Relaxed structures: amorphous SiO2/HfO2 with an oxide layer of 50% Ag and 50% W

Each slab has the added oxide between SiO2 below and HfO2 above. Learned potentials melted, quenched and relaxed it. DFT then relaxed only its middle, for up to 12 steps.

A slab (Ag4Hf24O110Si24W4), relaxed in r2SCAN:
166
Lattice="10.5 0 0 0 10.5 0 0 0 29" pbc="T T F"
O 6.674 5.241 5.003
O 9.338 4.465 5.143
O 5.724 2.921 5.247
O 8.583 6.984 5.232
O 5.652 0.36 5.376
O 0.932 2.723 5.519
O 3.814 4.537 5.458
O 0.122 8.522 5.474
O 7.84 9.416 5.471
Si 8.158 5.497 5.632
O 5.369 8.294 5.623
O 1.144 0.239 5.717
Si 5.435 4.437 5.702
O 3.397 1.702 5.81
O 3.029 6.829 5.839
Si 9.041 8.372 5.888
Si 5.002 1.686 5.993
Si 6.322 9.556 6.037
Si 0.051 3.935 6.097
Si 1.845 1.586 6.22
O 1.177 5.092 6.319
Si 1.333 9.261 6.321
Si 2.759 5.348 6.42
O 2.973 9.179 6.364
Si 4.019 7.942 6.455
O 5.596 4.886 7.264
O 8.157 5.403 7.26
O 5.412 1.902 7.538
O 9.838 3.473 7.492
O 8.956 8.503 7.51
O 6.14 9.698 7.654
O 1.737 1.59 7.839
O 4.577 7.365 7.891
O 0.969 8.95 7.878
O 3.217 5.222 8.003
Si 8.679 4.283 8.31
Si 4.744 5.787 8.317
Si 5.988 0.621 8.487
Si 9.995 9.21 8.523
O 9.903 0.354 8.572
O 7.448 3.324 8.768
Si 0.57 1.34 9.06
O 7.442 0.871 9.171
O 9.249 5.128 9.592
O 5.008 0.342 9.732
O 9.882 2.344 9.744
Si 8.197 2.167 9.756
O 5.211 5.802 9.829
O 9.574 8.619 9.914
O 1.397 0.607 10.265
O 5.176 3.586 11.138
Si 8.893 5.455 11.146
Si 5.699 5.124 11.214
O 3.408 9.55 11.198
O 7.816 2.386 11.319
O 7.285 5.381 11.305
Si 4.844 10.415 11.279
Si 9.77 8.408 11.486
Si 1.861 10.105 11.475
O 9.548 6.822 11.698
O 0.831 8.86 11.71
O 6.003 9.484 11.931
O 2.612 2.928 11.967
O 9.487 4.303 12.114
O 4.67 1.243 12.172
Si 4.205 2.797 12.177
O 8.672 9.275 12.289
Ag 3.63 7.678 12.352
Si 8.765 2.911 12.536
O 5.004 5.776 12.511
O 9.947 1.862 12.761
O 2.019 0.367 12.85
Si 7.215 9.258 13.07
Hf 1.285 2.132 13.269
O 4.476 3.47 13.654
O 7.099 7.834 13.818
O 7.935 3.19 13.91
O 2.869 6.23 13.896
O 7.106 10.452 14.168
W 4.224 5.232 14.318
O 1.394 3.613 14.644
O 1.017 0.975 15.032
O 5.48 6.132 15.219
Hf 7.186 7.199 15.742
W 7.766 3.413 15.78
O 8.124 5.222 15.78
O 6.087 3.184 15.922
O 3.493 4.587 15.893
O 2.959 9.533 15.97
O 8.521 1.698 16.078
O 8.426 8.79 16.077
Hf 7.228 10.377 16.149
O 5.832 8.749 16.279
W 2.035 0.497 16.386
O 3.178 1.885 16.385
W 1.653 4.117 16.38
O 1.001 5.697 16.505
O 0.253 3.123 17.067
O 5.618 0.517 17.538
O 0.623 0.326 17.623
Hf 4.376 9.119 17.622
Ag 9.817 8.581 17.706
O 8.158 3.431 17.841
O 7.23 6.904 17.846
Ag 4.644 5.761 17.934
O 2.618 3.66 18.041
Ag 9.411 5.839 18.042
O 3.292 7.451 17.981
O 8.221 0.205 18.066
Hf 9.546 1.814 18.149
O 3.085 0.193 18.242
Hf 4.343 2.158 18.328
O 5.432 3.857 18.457
O 5.704 8.923 19.206
O 0.745 8.744 19.297
O 0.728 5.514 19.354
Hf 6.902 0.081 19.549
O 0.643 1.961 19.529
Hf 7.045 3.549 19.578
Hf 2.069 7.149 19.563
O 5.908 1.801 19.729
Hf 6.925 7.319 19.721
Hf 1.647 10.496 19.679
Hf 1.667 3.795 19.8
O 8.467 1.966 19.958
O 3.223 2.071 20.009
O 3.137 5.406 20.09
O 7.716 5.418 20.077
O 8.13 8.863 20.059
O 3.07 8.96 20.113
O 4.993 0.163 21.616
O 10.244 0.171 21.621
O 4.987 3.666 21.611
O 10.238 3.68 21.618
O 4.994 7.161 21.619
O 10.246 7.185 21.628
O 2.463 0.169 21.813
O 7.713 0.17 21.817
O 2.458 3.669 21.804
O 7.71 3.675 21.811
O 2.464 7.172 21.816
O 7.716 7.174 21.823
Hf 3.574 1.92 22.093
Hf 8.823 1.924 22.098
Hf 3.578 5.418 22.095
Hf 8.828 5.424 22.107
Hf 3.579 8.92 22.1
Hf 8.832 8.924 22.112
Hf 0.99 0.173 23.206
Hf 6.239 0.167 23.204
Hf 0.99 3.673 23.201
Hf 6.236 3.668 23.199
Hf 0.996 7.174 23.211
Hf 6.241 7.167 23.208
O 2.133 1.923 23.623
O 4.938 1.919 23.57
O 7.38 1.921 23.623
O 10.189 1.931 23.572
O 2.14 5.418 23.622
O 4.942 5.412 23.573
O 7.385 5.417 23.632
O 10.197 5.428 23.581
O 2.139 8.924 23.628
O 4.944 8.916 23.577
O 7.385 8.921 23.634
O 10.195 8.932 23.592

A slab (Ag4Hf24O110Si24W4), relaxed in r2SCAN:
166
Lattice="10.5 0 0 0 10.5 0 0 0 30" pbc="T T F"
O 3.771 7.743 5.489
O 9.585 5.311 5.592
O 9.465 2.635 5.715
O 9.933 0.17 5.767
O 1.26 6.575 5.766
O 5.697 9.625 5.769
O 1.648 9.165 5.866
O 7.476 1.032 6.129
O 9.752 8.157 6.145
Si 2.315 7.725 6.185
Si 10.224 6.617 6.33
O 6.062 6.858 6.26
Si 5.131 8.196 6.276
Si 9.016 1.282 6.483
O 4.958 1.707 6.466
Si 9.757 3.975 6.52
Si 0.182 9.459 6.482
Si 6.038 0.501 6.592
O 5.662 4.224 6.834
O 0.708 3.971 7.237
Si 4.71 3.021 7.404
O 3.136 3.356 7.432
Si 5.891 5.716 7.434
O 8.655 4.036 7.709
O 2.402 7.455 7.795
O 4.741 8.423 7.846
O 9.818 6.382 7.902
O 9.345 1.273 8.104
O 0.458 9.829 8.058
O 6.136 0.165 8.152
Si 1.774 3.389 8.302
O 4.539 5.926 8.325
O 7.151 5.95 8.423
Si 8.667 5.42 8.543
Si 3.788 7.325 8.602
O 1.317 1.88 8.733
Si 0.189 0.711 8.892
O 5.104 2.772 8.948
O 1.994 4.473 9.499
Si 6.569 0.01 9.735
O 7.974 9.736 10.049
O 9.147 5.272 10.071
O 3.459 7.823 10.082
O 10.386 0.086 10.368
O 6.606 1.482 10.485
Si 5.548 2.733 10.474
O 5.442 9.595 10.466
O 9.825 7.821 10.565
O 5.949 4.279 10.848
Si 9.361 9.382 10.852
Si 2.085 4.756 11.096
Si 4.603 8.377 11.093
Si 9.774 6.296 11.16
O 5.519 7.04 11.277
O 4.345 2.368 11.474
O 0.827 5.749 11.535
O 3.583 5.279 11.611
O 1.846 3.282 11.731
Si 5.25 5.486 11.714
Si 3.018 2.362 12.389
O 8.768 6.198 12.431
O 3.854 8.935 12.403
O 2.619 0.829 12.517
O 9.213 9.314 12.48
O 9.589 1.401 12.95
O 6.11 5.462 13.117
O 1.26 9.253 13.072
O 8.077 3.795 13.202
Si 2.746 9.86 13.185
Si 7.752 5.382 13.466
O 3.244 3.109 13.792
W 8.733 2.277 14.142
Ag 0.643 5.207 14.092
W 10.155 9.085 14.124
Ag 5.583 10.361 14.191
O 7.108 1.516 14.518
O 10.467 7.399 14.566
O 3.259 9.928 14.689
O 8.065 5.93 14.929
O 9.852 3.611 15.015
O 8.681 9.448 15.096
O 5.67 7.723 15.262
Si 3.218 2.707 15.369
O 4.515 1.798 15.604
Ag 5.082 5.429 15.552
O 9.472 1.354 15.663
O 0.658 9.676 15.655
O 1.883 1.844 15.754
O 6.926 3.994 16.182
O 3.219 4.068 16.207
O 2.619 6.423 16.322
Hf 6.282 2.224 16.533
O 0.043 5.536 16.553
Hf 0.912 7.46 16.642
Hf 2.672 10.469 16.632
Hf 0.132 2.765 16.732
O 4.785 10.001 16.718
Hf 8.549 5.14 16.784
W 5.745 8.505 16.824
Hf 9.194 10.216 17.044
O 7.433 8.825 17.359
O 7.666 1.093 17.501
W 2.433 5.123 17.737
O 2.159 8.833 17.651
O 0.128 1.059 17.847
O 9.062 3.398 17.823
O 9.992 8.403 17.786
O 5.365 2.662 18.146
O 5.01 7.477 18.066
O 3.068 1.072 18.209
O 1.479 3.531 18.166
O 8.213 6.289 18.348
O 1.401 6.468 18.53
O 3.789 5.122 18.742
O 8.71 10.112 19.241
Hf 8.407 1.554 19.429
Hf 8.512 8.051 19.374
O 5.15 10.09 19.422
Hf 4.774 1.532 19.59
Hf 1.436 1.582 19.561
Hf 1.387 8.315 19.753
O 1.314 10.209 19.847
Hf 4.961 8.305 20.017
Ag 8.388 4.776 20.197
O 10.105 2.104 20.332
O 6.716 1.902 20.352
O 10.119 7.537 20.383
O 3.141 7.63 20.399
O 6.773 7.593 20.358
O 3.128 2.165 20.465
O 1.409 3.543 22.062
O 4.915 3.542 22.055
O 8.414 3.544 22.058
O 1.414 8.794 22.072
O 4.916 8.795 22.072
O 8.418 8.797 22.073
O 1.414 1.016 22.259
O 4.914 1.015 22.258
O 8.414 1.016 22.266
O 1.416 6.268 22.259
O 4.915 6.269 22.255
O 8.415 6.271 22.26
Hf 3.164 2.133 22.542
Hf 6.664 2.131 22.544
Hf 10.163 2.134 22.548
Hf 3.166 7.385 22.553
Hf 6.665 7.386 22.552
Hf 10.165 7.387 22.554
Hf 1.414 4.797 23.646
Hf 4.914 4.795 23.64
Hf 8.412 4.795 23.644
Hf 4.913 10.05 23.655
Hf 8.414 10.048 23.659
Hf 1.414 10.05 23.654
O 3.165 3.504 24.011
O 6.663 3.502 24.013
O 10.161 3.503 24.019
O 3.164 8.756 24.026
O 6.666 8.754 24.028
O 10.167 8.756 24.029
O 3.164 0.7 24.076
O 6.661 0.697 24.08
O 10.165 0.699 24.08
O 3.166 5.944 24.073
O 6.662 5.943 24.073
O 10.164 5.944 24.074

A slab (Ag4Hf24O110Si24W4), relaxed in r2SCAN:
166
Lattice="10.5 0 0 0 10.5 0 0 0 30" pbc="T T F"
O 0.125 0.099 5.369
O 0.422 7.996 5.426
O 2.744 9.601 5.576
O 8.546 9.056 5.672
O 8.246 1.367 5.793
Si 1.164 9.407 5.834
O 8.871 6.288 5.936
O 7.656 3.997 5.977
Si 9.131 0.048 6.075
Si 9.46 7.758 6.156
O 4.395 0.877 6.525
O 6.388 6.367 6.513
O 4.925 8.612 6.59
Si 7.702 5.45 6.712
Si 7.792 2.586 6.783
Si 3.871 9.848 6.76
O 3.899 6.18 7.233
O 3.931 3.467 7.337
Si 5.206 7.167 7.273
O 6.352 2.299 7.436
O 1.158 9.436 7.446
Si 4.771 2.083 7.569
O 9.299 10.493 7.705
O 9.624 7.905 7.792
O 8.867 2.793 7.994
Si 3.706 4.853 8.169
O 7.91 5.144 8.317
Si 10.282 9.322 8.252
O 3.472 9.816 8.348
O 5.641 7.363 8.838
O 2.251 5.004 8.867
O 4.45 1.598 9.082
Si 8.786 3.986 9.105
O 10.268 4.543 9.201
O 4.888 4.913 9.305
Si 3.812 0.226 9.632
O 0.038 9.51 9.816
Si 1.093 4.954 9.978
Si 5.502 6.247 10.01
O 2.51 0.678 10.472
O 8.279 3.399 10.521
O 4.81 9.914 10.628
O 6.93 6.051 10.753
O 0.671 6.285 10.829
O 1.525 3.831 11.046
O 4.457 6.651 11.191
Si 10.302 9.615 11.397
O 9.052 0.086 11.724
O 9.795 8.228 11.962
Si 2.266 0.599 12.078
Si 8.345 3.252 12.149
Si 10.343 6.753 12.154
O 1.164 9.923 12.2
Si 7.326 5.821 12.315
Si 4.914 9.929 12.255
Si 1.013 3.352 12.498
O 8.919 6.055 12.49
O 9.894 3.45 12.617
O 6.462 10.211 12.62
O 3.74 0.447 12.747
O 1.513 1.862 12.667
O 7.239 4.274 12.729
O 7.769 1.918 12.813
Si 4.66 6.972 12.773
Si 7.927 0.337 12.86
O 4.487 8.551 12.966
O 6.204 6.603 13.196
O 0.869 6.667 13.393
O 1.747 4.231 13.629
O 3.542 6.191 13.64
Si 2.035 5.77 14.101
O 8.436 10.329 14.331
O 2.024 0.638 15.011
O 4.656 0.922 15.746
O 1.873 5.806 15.7
O 8.35 4.771 15.763
Ag 10.308 5.476 15.923
O 10.396 8.759 15.864
W 9.327 10.089 15.97
O 5.678 3.864 16.21
Ag 3.455 4.358 16.333
O 5.53 8.435 16.34
W 3.019 0.798 16.385
O 10.235 1.001 16.422
Ag 6.342 0.57 16.947
W 7.18 4.244 16.988
O 2.654 2.378 17.335
Ag 0.246 3.034 17.29
O 7.955 2.648 17.446
O 8.215 9.719 17.375
O 2.836 9.811 17.404
O 6.94 6.178 17.471
O 4.067 6.332 17.664
W 5.501 7.417 17.708
O 6.833 4.295 19.037
O 1.565 4.365 19.098
O 6.845 7.943 19.123
O 4.481 8.323 19.116
O 9.313 4.45 19.215
O 6.873 0.842 19.262
O 1.607 0.869 19.286
O 4.133 0.914 19.299
O 9.372 0.887 19.344
O 4.092 4.26 19.308
O 1.852 7.8 19.287
O 9.366 7.826 19.325
Hf 2.802 2.577 19.517
Hf 2.771 5.971 19.474
Hf 2.795 9.685 19.477
Hf 8.163 9.679 19.538
Hf 8.067 2.542 19.561
Hf 8.138 6.162 19.579
Hf 5.445 4.343 20.749
Hf 0.258 0.867 20.806
Hf 5.463 0.879 20.782
Hf 0.2 4.355 20.754
Hf 0.32 7.851 20.771
O 6.597 6.129 20.882
Hf 5.518 7.983 20.862
O 1.362 2.667 21
O 6.603 2.659 20.986
O 1.345 6.044 20.998
O 1.359 9.597 21
O 6.679 9.617 21.035
O 4.062 6.211 21.088
O 4.083 2.612 21.241
O 9.329 2.67 21.218
O 9.307 6.098 21.243
O 4.087 9.61 21.232
O 9.36 9.615 21.223
O 5.218 0.878 22.893
O 10.47 0.88 22.905
O 5.218 4.386 22.898
O 10.47 4.382 22.906
O 5.218 7.878 22.895
O 10.471 7.877 22.905
O 2.691 0.878 23.091
O 7.943 0.88 23.095
O 2.689 4.382 23.086
O 7.944 4.38 23.096
O 2.688 7.876 23.092
O 7.942 7.88 23.098
Hf 3.808 2.631 23.373
Hf 9.06 2.63 23.386
Hf 3.809 6.13 23.378
Hf 9.06 6.132 23.389
Hf 3.806 9.628 23.375
Hf 9.058 9.63 23.387
Hf 1.226 0.878 24.486
Hf 6.469 0.878 24.48
Hf 1.226 4.379 24.487
Hf 6.472 4.38 24.483
Hf 1.224 7.877 24.49
Hf 6.468 7.879 24.484
O 5.176 2.631 24.848
O 5.175 9.631 24.848
O 2.373 2.632 24.903
O 7.617 2.63 24.907
O 10.43 2.63 24.86
O 2.372 6.125 24.91
O 5.174 6.138 24.857
O 7.616 6.128 24.911
O 10.428 6.135 24.866
O 2.374 9.626 24.909
O 7.617 9.63 24.911
O 10.431 9.631 24.859

A slab (Ag4Hf24O110Si24W4), relaxed in r2SCAN:
166
Lattice="10.5 0 0 0 10.5 0 0 0 29" pbc="T T F"
O 7.008 1.477 5.063
O 7.602 4.289 5.096
O 7.91 9.407 5.149
O 3.692 1.853 5.263
O 8.846 6.849 5.322
O 3.615 4.779 5.364
O 2.352 7.379 5.439
O 5.194 10.15 5.467
O 0.074 8.82 5.672
Si 6.789 10.482 5.707
Si 7.038 2.917 5.833
O 2.514 9.981 5.765
Si 9.007 8.393 5.874
Si 3.836 0.393 6.017
Si 3.943 3.288 6.018
Si 7.943 5.652 5.968
Si 2.973 6.073 6.186
Si 1.629 8.667 6.16
O 6.534 6.389 6.281
O 5.534 3.272 6.374
O 1.665 5.462 6.937
O 8.116 2.613 6.999
O 2.869 3.189 7.247
O 4.109 6.675 7.192
O 8.678 5.124 7.332
O 6.96 10.434 7.328
O 8.649 8.45 7.473
O 3.984 0.674 7.623
O 0.127 3.354 7.551
Si 5.672 6.67 7.612
Si 1.584 4.051 7.715
Si 9.042 3.619 7.847
O 1.655 8.47 7.786
Si 7.398 9.168 8.248
O 6.181 8.06 8.308
O 5.913 5.393 8.58
Si 3.713 0.584 9.195
O 8.369 3.788 9.3
O 1.494 4.381 9.344
Si 1.846 8.793 9.342
Ag 8.834 6.793 9.4
O 2.288 10.368 9.483
O 8.037 9.698 9.615
Si 6.902 4.566 9.695
O 3.705 2.059 9.877
O 4.985 10.293 9.861
O 3.102 7.971 9.983
O 6.105 3.195 10.072
O 0.489 8.382 10.077
Si 0.786 4.612 10.808
O 7.293 5.657 10.772
Si 4.849 2.62 10.883
O 0.033 6.081 10.9
Si 8.365 9.944 11.208
O 10.395 3.289 11.256
O 8.974 0.961 11.474
Si 5.332 10.242 11.461
Si 0.198 7.706 11.638
Si 3.264 7.956 11.612
O 4.382 3.885 11.729
O 9.333 8.77 11.752
O 6.85 9.831 11.837
O 5.194 1.344 11.885
O 1.943 4.731 11.908
O 3.922 6.52 11.99
O 4.258 9.182 12.092
O 1.754 8.078 12.194
Si 9.598 2.259 12.265
Si 3.444 5.025 12.338
Ag 8.482 5.515 12.63
O 8.56 3.149 13.228
O 10.25 7.049 13.168
O 10.408 1.762 13.612
Ag 6.347 2.474 13.908
O 3.557 4.798 13.904
O 7.545 0.262 14.653
Si 10.477 7.432 14.721
O 0.256 4.204 14.77
O 4.407 1.818 14.949
O 9.629 8.868 14.988
W 9.624 2.891 15.052
O 1.476 7.651 15.238
O 4.101 6.964 15.348
O 5.614 4.226 15.436
O 2.868 10.025 15.496
W 4.064 5.201 15.641
O 8.039 3.395 15.687
O 9.836 6.356 15.716
W 8.702 10.204 15.786
O 9.77 1.139 16.045
W 3.718 0.915 16.26
O 2.527 4.549 16.29
Ag 6.612 7.603 16.487
Hf 2.864 8.226 16.581
Hf 0.604 5.234 16.804
O 10.23 3.379 17.003
O 5.055 0.19 17.178
O 7.749 9.648 17.197
O 2.78 2.048 17.319
Hf 6.622 4.19 17.275
O 7.732 5.842 17.338
O 4.844 5.428 17.394
O 4.645 8.066 17.575
O 2.154 6.661 17.733
O 2.664 9.632 18.139
O 7.885 2.848 18.249
O 10.065 9.898 18.449
O 5.239 2.928 18.487
O 10.264 6.096 18.459
Hf 10.045 2.811 18.978
O 1.266 4.094 18.975
Hf 4.77 9.599 19.013
Hf 5.036 6.454 19.14
Hf 2.943 2.793 19.24
Hf 8.336 6.16 19.257
O 6.437 8.093 19.278
Hf 8.195 9.702 19.297
O 6.414 0.327 19.404
O 1.115 1.569 19.444
O 6.527 5.092 19.395
Hf 1.233 9.946 19.485
Hf 1.543 6.264 19.584
Hf 6.678 2.266 19.669
O 3.814 0.973 19.895
O 8.85 1.175 19.921
O 3.639 4.802 19.857
O 9.162 4.396 19.962
O 3.86 7.941 19.971
O 8.926 7.974 19.956
O 1.06 8.059 20.028
O 2.469 2.784 21.524
O 7.719 2.774 21.524
O 2.469 6.293 21.527
O 7.719 6.277 21.528
O 2.469 9.791 21.53
O 7.718 9.773 21.53
O 4.998 2.781 21.72
O 10.248 2.781 21.726
O 4.998 6.285 21.722
O 10.246 6.286 21.727
O 4.998 9.782 21.723
O 10.248 9.784 21.726
Hf 3.883 1.032 22.009
Hf 9.134 1.031 22.011
Hf 3.886 4.533 22.005
Hf 9.136 4.53 22.011
Hf 3.881 8.034 22.012
Hf 9.132 8.033 22.014
Hf 1.223 2.784 23.112
Hf 6.471 2.776 23.11
Hf 1.221 6.287 23.114
Hf 6.469 6.277 23.113
Hf 1.219 9.786 23.117
Hf 6.467 9.777 23.114
O 0.073 1.036 23.542
O 2.516 1.04 23.486
O 5.322 1.03 23.537
O 7.763 1.025 23.483
O 0.078 4.536 23.537
O 2.519 4.537 23.478
O 5.325 4.53 23.534
O 7.768 4.521 23.483
O 0.071 8.038 23.543
O 2.514 8.038 23.487
O 5.321 8.03 23.541
O 7.763 8.022 23.488

A slab (Ag4Hf24O110Si24W4), relaxed in r2SCAN:
166
Lattice="10.5 0 0 0 10.5 0 0 0 30" pbc="T T F"
O 0.666 5.363 5.444
O 9.705 2.914 5.526
O 2.442 7.147 5.814
O 4.953 0.424 5.885
O 10.183 0.298 5.953
O 7.594 1.298 5.964
O 0.193 8.203 6.05
O 2.316 9.972 6.051
Si 9.18 1.547 6.303
Si 10.303 4.247 6.259
O 4.221 5.457 6.292
Si 0.956 6.766 6.267
O 5.508 2.968 6.42
O 4.506 8.368 6.512
Si 0.749 9.684 6.516
Si 6.073 1.426 6.566
O 6.653 5.391 6.557
Si 3.874 9.891 6.587
O 9.153 5.271 6.718
Si 3.725 6.947 6.75
Si 5.353 4.503 6.937
O 0.578 3.699 7.581
Si 7.882 5.614 7.563
O 9.308 1.839 7.901
O 0.909 6.389 7.866
O 6.154 0.969 8.132
O 0.769 9.697 8.149
O 7.91 7.113 8.213
O 3.804 10.355 8.151
O 3.369 6.848 8.346
O 5.13 4.514 8.558
Si 10.492 2.656 8.676
O 7.689 4.542 8.784
Ag 8.152 10.414 9.033
Si 4.909 0.551 9.101
O 1.204 1.643 9.054
Si 2.011 6.292 9.052
Si 0.949 0.089 9.475
Si 6.316 4.8 9.628
O 4.46 1.988 9.723
O 2.237 4.833 9.751
Si 7.589 7.307 9.838
O 9.889 3.36 9.965
O 6.276 6.337 10.111
O 7.385 8.807 10.208
O 1.55 7.272 10.252
O 10.092 0.074 10.393
O 2.124 10.019 10.384
O 5.162 10.169 10.458
O 6.242 3.744 10.812
O 8.734 6.628 10.802
Si 5.007 2.744 11.069
Si 2.455 4.419 11.333
Si 10.129 3.341 11.576
O 3.785 3.596 11.635
O 1.217 3.511 11.816
Si 1.679 7.108 11.868
Si 4.988 0.178 12.023
Si 9.902 0.388 12.024
Si 2.187 9.986 12.008
O 5.631 1.656 12.082
O 9.564 1.966 12.158
O 9.345 4.557 12.244
O 2.582 5.805 12.165
Si 9.285 6.161 12.24
O 3.434 0.386 12.382
O 0.215 6.863 12.468
O 2.333 8.446 12.486
O 0.898 0.181 12.65
Ag 7.267 8.441 12.566
O 8.903 9.953 12.771
O 5.494 9.721 13.219
O 8.423 6.55 13.575
Ag 9.651 10.05 14.809
Si 5.335 10.091 14.867
O 4.54 0.975 15.072
O 6.928 10.343 15.218
O 0.107 7.722 15.316
W 9.056 6.878 15.387
O 4.679 8.734 15.534
O 0.884 4.94 15.608
O 7.942 2.477 15.779
Ag 1.638 9.156 15.91
O 7.967 8.03 16.008
O 2.981 6.408 16.419
W 7.734 0.97 16.519
O 9.094 5.558 16.561
O 5.779 6.165 16.658
O 9.408 0.235 16.826
O 2.644 0.401 16.836
O 2.847 3.525 16.831
Hf 4.031 1.809 16.895
W 1.805 5.048 17.025
W 4.584 7.421 17.01
O 5.914 0.895 17.222
O 5.605 8.552 18.023
O 0.842 6.278 18.193
O 4.986 3.344 18.306
O 0.589 3.861 18.306
O 3.23 8.318 18.256
O 7.92 1.239 18.473
O 7.853 3.93 18.586
O 4.331 6.175 18.597
O 7.749 6.441 18.587
O 0.632 9.07 18.552
Hf 9.465 5.263 18.702
Hf 2.401 10.126 18.699
Hf 6.124 5.191 18.792
O 7.912 9.316 18.852
O 4.043 0.92 18.974
O 1.055 1.073 19.117
Hf 6.196 10.392 19.052
Hf 9.669 10.455 19.071
Hf 4.495 2.626 20.105
Hf 7.849 2.637 20.122
Hf 0.733 2.794 20.059
Hf 0.876 7.659 20.091
Hf 7.749 7.742 20.133
O 9.616 6.667 20.194
Hf 4.138 7.572 20.153
O 6.193 1.402 20.385
O 9.507 1.499 20.392
O 6.022 6.594 20.363
O 2.623 3.395 20.464
O 9.573 4.03 20.515
O 2.488 6.603 20.535
O 6.063 3.969 20.564
O 5.935 9.132 20.599
O 2.61 9.237 20.568
O 9.659 9.179 20.64
O 4.321 2.765 22.249
O 7.819 2.769 22.248
O 0.826 8.018 22.236
O 4.321 8.017 22.247
O 7.82 8.019 22.239
O 0.818 2.768 22.254
O 0.824 0.048 22.433
O 4.325 0.044 22.445
O 7.822 0.046 22.44
O 0.826 5.293 22.438
O 4.324 5.293 22.439
O 7.824 5.296 22.437
Hf 2.574 4.177 22.732
Hf 6.074 4.179 22.728
Hf 9.572 4.181 22.733
Hf 2.573 9.43 22.724
Hf 6.074 9.431 22.73
Hf 9.573 9.434 22.718
Hf 0.822 1.513 23.834
Hf 4.324 1.516 23.834
Hf 7.823 1.518 23.832
Hf 0.826 6.77 23.822
Hf 4.325 6.764 23.829
Hf 7.825 6.769 23.825
O 9.575 0.369 24.25
O 2.573 2.81 24.208
O 6.071 2.81 24.203
O 9.567 2.813 24.21
O 2.568 8.062 24.199
O 6.077 8.059 24.202
O 9.575 8.064 24.189
O 2.57 0.367 24.253
O 6.076 0.368 24.261
O 2.576 5.619 24.254
O 6.074 5.617 24.253
O 9.575 5.624 24.252
